Relaxed surfaces of Cs2In2SiSe6 (I4/mcm)

Miller indices refer to the conventional cell with roughly a = 8.6 Å, c = 20.1 Å. A slab's termination, or an adsorbate's site, needn't be the most stable one. Unless it was free, the lattice is the bulk crystal's, which may come from another functional.

A (100) slab (12 Cs, 12 In, 36 Se and 6 Si atoms), relaxed in r2SCAN+rVV10:
66
Lattice="8.68 0 0 0 19.6058 0 0 0 27.8965" pbc="T T F"
Se 2.907 0 8.307
Se 5.616 3.548 8.337
Se 3.064 6.255 8.337
Se 5.773 9.803 8.307
Se 3.064 13.351 8.337
Se 5.616 16.058 8.337
In 4.366 1.663 9.631
Cs 0.074 2.158 9.581
Cs 8.606 7.645 9.581
In 4.314 8.14 9.631
In 4.314 11.466 9.631
Cs 8.606 11.961 9.581
Cs 0.074 17.448 9.581
In 4.366 17.943 9.631
Si 4.34 4.901 9.657
Si 4.34 14.704 9.657
Se 5.882 0 10.969
Se 3.076 3.504 10.968
Se 5.604 6.299 10.968
Se 2.798 9.803 10.969
Se 5.604 13.307 10.968
Se 3.076 16.102 10.968
Se 1.4 0 12.507
Se 7.28 9.803 12.507
Se 7.39 3.517 12.652
Se 1.29 6.286 12.652
Se 1.29 13.32 12.652
Se 7.39 16.089 12.652
In 0 1.656 13.948
Cs 4.34 2.007 13.948
Si 0 4.901 13.948
Cs 4.34 7.796 13.948
In 0 8.147 13.948
In 0 11.459 13.948
Cs 4.34 11.81 13.948
Si 0 14.704 13.948
Cs 4.34 17.599 13.948
In 0 17.95 13.948
Se 1.29 3.517 15.244
Se 7.39 6.286 15.244
Se 7.39 13.32 15.244
Se 1.29 16.089 15.244
Se 7.28 0 15.39
Se 1.4 9.803 15.39
Se 2.798 0 16.928
Se 5.604 3.504 16.928
Se 3.076 6.299 16.928
Se 5.882 9.803 16.928
Se 3.076 13.307 16.928
Se 5.604 16.102 16.928
Si 4.34 4.901 18.239
Si 4.34 14.704 18.239
In 4.314 1.663 18.265
Cs 8.606 2.158 18.315
Cs 0.074 7.645 18.315
In 4.366 8.14 18.265
In 4.366 11.466 18.265
Cs 0.074 11.961 18.315
Cs 8.606 17.448 18.315
In 4.314 17.943 18.265
Se 5.773 0 19.589
Se 3.064 3.548 19.56
Se 5.616 6.255 19.56
Se 2.907 9.803 19.589
Se 5.616 13.351 19.56
Se 3.064 16.058 19.56

A (110) slab (8 Cs, 8 In, 24 Se and 4 Si atoms), relaxed in r2SCAN+rVV10:
44
Lattice="11.5658 0 0 -5.0515 10.4043 0 0 0 28.6554" pbc="T T F"
Cs 10.098 0.902 8.464
Cs 4.725 4.3 8.464
Se 4.886 7.803 9.241
Se 4.55 0.739 9.409
Se -1.293 4.463 9.409
Se -2.682 7.545 11.09
Se 0.888 8.061 11.09
Se 7.904 0.746 11.215
Se 6.919 4.456 11.215
Si -2.5 5.268 11.189
In 6.359 7.029 11.237
In 3.412 8.577 11.237
Si 0.705 10.338 11.189
In 3.025 1.668 11.32
In 0.232 3.534 11.32
Se 0.538 0.943 11.358
Se 2.719 4.26 11.358
Se 4.637 0.643 13.069
Se -1.38 4.559 13.069
Se 4.886 7.803 13.24
Cs 9.778 1.164 14.328
Cs 5.045 4.039 14.328
Cs 1.469 6.366 14.327
Cs -3.263 9.241 14.327
Se 1.629 2.601 15.416
Se 7.894 5.845 15.586
Se 1.877 9.761 15.586
Se 3.796 6.145 17.297
In 6.282 6.87 17.336
In 3.489 8.736 17.336
Se 5.976 9.462 17.297
In 3.102 1.827 17.419
In 0.155 3.375 17.419
Se -0.405 5.948 17.441
Se -1.389 9.658 17.441
Si 5.809 0.066 17.466
Si 9.014 5.136 17.466
Se 5.626 2.343 17.565
Se 9.197 2.859 17.565
Se 7.807 5.942 19.246
Se 1.964 9.665 19.246
Se 1.629 2.601 19.414
Cs 1.79 6.104 20.191
Cs -3.584 9.502 20.191
